Relaxed surfaces of ZnWN2 (P63mc)

Miller indices refer to the conventional cell with roughly a = 2.9 Å, c = 11.4 Å. A slab's termination, or an adsorbate's site, needn't be the most stable one. Unless it was free, the lattice is the bulk crystal's, which may come from another functional.

A (0001) slab (4 N, 2 W and 2 Zn atoms), relaxed in r2SCAN with the first 3 atoms held:
8
Lattice="2.9261 0 0 -1.4631 2.5341 0 0 0 24.8366" pbc="T T F"
Zn 0 1.689 11.802
N 1.463 0.845 13.034
W 0 0 14.368
N 0 1.689 7.587
W 0 0 8.645
N 0 1.689 9.926
N 1.463 0.845 15.55
Zn 1.463 0.845 17.528

A (10-10) slab (20 N, 10 W and 10 Zn atoms), relaxed in r2SCAN with the first 16 atoms held:
40
Lattice="2.9261 0 0 0 11.3284 0 0 0 27.4105" pbc="T T F"
Zn 1.463 0.345 11.594
N 1.463 7.241 11.594
N 1.463 9.79 11.594
W 0 2.911 12.438
W 0 8.575 12.438
N 1.463 1.577 13.283
N 1.463 4.126 13.283
Zn 1.463 6.009 13.283
Zn 0 0.345 14.128
N 0 7.241 14.128
N 0 9.79 14.128
W 1.463 2.911 14.972
W 1.463 8.575 14.972
N 0 1.577 15.817
N 0 4.126 15.817
Zn 0 6.009 15.817
W 0 2.924 7.488
N 1.463 1.629 8.204
N 1.463 4.185 8.159
Zn 1.463 6.089 8.349
Zn 0 0.276 8.732
N 0 7.196 9.096
N 0 9.783 9.13
W 1.463 2.92 9.927
W 1.463 8.632 9.884
Zn 0 6.014 10.735
N 0 1.605 10.754
N 0 4.116 10.775
N 1.463 9.78 16.635
Zn 1.463 0.35 16.675
N 1.463 7.269 16.656
W 0 2.967 17.526
W 0 8.584 17.484
N 1.463 1.532 18.314
N 1.463 4.119 18.28
Zn 1.463 5.94 18.679
Zn 0 0.425 19.061
N 0 7.293 19.206
N 0 9.849 19.252
W 1.463 8.588 19.923

A (0001) slab (8 N, 4 W and 4 Zn atoms), relaxed in r2SCAN with the first 6 atoms held:
16
Lattice="2.9261 0 0 0 5.0682 0 0 0 26.0684" pbc="T T F"
N 0 1.689 11.151
N 1.463 4.224 11.151
Zn 0 1.689 13.034
Zn 1.463 4.224 13.034
N 1.463 0.845 14.266
N 0 3.379 14.266
Zn 1.463 0.775 7.506
N 0 1.645 8.665
N 1.463 4.269 8.735
W 1.463 2.557 9.892
W 0 5.054 9.966
W 1.463 2.543 15.569
W 0 5.055 15.646
N 1.463 0.902 16.848
N 0 3.346 16.794
Zn 0 1.799 18.119

A (10-11) slab (20 N, 10 W and 10 Zn atoms), relaxed in r2SCAN with the first 15 atoms held:
40
Lattice="2.9261 0 0 1.4631 11.6083 0 0 0 27.2258" pbc="T T F"
Zn 2.926 5.127 11.344
W 2.926 1.735 12.316
N 1.463 6.145 12.437
N 1.463 0.248 12.849
N 1.463 8.632 12.993
N 1.463 2.736 13.405
Zn 1.463 10.47 13.404
W 2.926 7.262 13.552
Zn 1.463 4.574 13.817
W 1.463 1.181 14.789
N 2.926 5.591 14.91
N 1.463 11.303 15.322
N 2.926 8.079 15.466
N 2.926 2.183 15.878
Zn 2.926 9.917 15.877
W 2.926 2.929 7.513
N 1.463 1.48 7.868
Zn 1.463 11.58 7.957
N 1.463 9.674 8.068
N 1.463 4.003 8.468
Zn 1.463 6.03 8.502
W 2.926 8.443 8.704
W 1.463 2.335 9.855
N 2.926 6.723 10.034
N 2.926 0.86 10.362
N 2.926 9.193 10.545
Zn 2.926 11.082 10.785
N 2.926 3.285 10.961
W 1.463 7.803 11.1
W 1.463 6.731 15.989
Zn 2.926 3.932 16.448
N 1.463 5.066 17.234
W 2.926 0.672 17.327
N 2.926 10.674 17.763
N 1.463 7.407 18.22
N 1.463 1.658 18.322
Zn 1.463 9.362 18.252
W 2.926 5.963 18.402
Zn 1.463 3.319 19.308
N 2.926 4.642 19.675

A (10-13) slab (40 N, 20 W and 20 Zn atoms), relaxed in r2SCAN with the first 32 atoms held:
80
Lattice="5.8523 0 0 1.4631 13.6428 0 0 0 25.261" pbc="T T F"
W 2.926 4.296 10.919
W 5.852 4.296 10.919
N 1.463 5.776 10.895
N 4.389 5.776 10.895
N 1.463 12.362 11.245
N 4.389 12.362 11.245
N 2.926 2.247 11.578
N 5.852 2.247 11.578
Zn 1.463 7.34 11.944
Zn 4.389 7.34 11.944
N 2.926 8.833 11.929
N 5.852 8.833 11.929
W 1.463 10.412 11.971
W 4.389 10.412 11.971
Zn 2.926 0.283 12.295
Zn 5.852 0.283 12.295
W 1.463 2.884 13.023
W 4.389 2.884 13.023
N 2.926 4.364 12.999
N 5.852 4.364 12.999
N 2.926 10.95 13.349
N 5.852 10.95 13.349
N 1.463 0.835 13.683
N 4.389 0.835 13.683
Zn 2.926 5.928 14.048
Zn 5.852 5.928 14.048
N 1.463 7.421 14.033
N 4.389 7.421 14.033
W 2.926 9 14.075
W 5.852 9 14.075
Zn 2.926 12.514 14.399
Zn 5.852 12.514 14.399
Zn 1.488 1.486 6.705
Zn 2.908 8.278 7.331
N 5.843 4.991 7.612
Zn 5.73 3.055 7.704
Zn 1.445 10.215 7.684
Zn 4.386 10.2 7.695
N 2.899 11.823 7.736
N 5.855 11.806 7.732
N 2.918 6.472 7.916
W 4.386 13.23 7.854
W 1.449 13.276 7.87
W 1.385 5.681 8.816
W 4.462 5.71 8.823
N 5.847 7.091 8.989
N 1.476 0.162 9.209
N 4.353 0.209 9.157
N 4.393 3.745 9.5
N 1.471 3.75 9.526
Zn 5.861 8.826 9.757
N 1.415 10.349 9.838
N 4.434 10.348 9.835
W 2.921 11.817 9.878
W 5.851 11.869 9.899
Zn 1.455 1.851 10.045
Zn 4.338 1.853 10.067
W 2.911 1.476 15.134
W 5.868 1.474 15.134
N 1.462 2.93 15.153
N 4.391 2.918 15.161
N 1.453 9.508 15.47
N 4.4 9.506 15.471
N 1.465 13.059 15.629
N 4.387 13.061 15.629
N 2.927 5.906 16.043
Zn 1.456 4.596 16.092
Zn 4.396 4.586 16.092
N 5.851 5.938 16.068
W 1.481 7.613 16.305
W 4.371 7.611 16.304
Zn 1.287 10.864 16.954
Zn 4.567 10.862 16.955
W 5.852 13.605 17.049
W 2.926 13.499 17.057
N 2.943 1.194 17.288
N 5.836 1.193 17.288
N 5.852 8.106 17.385
N 2.926 8.001 17.456
N 2.928 11.79 17.756
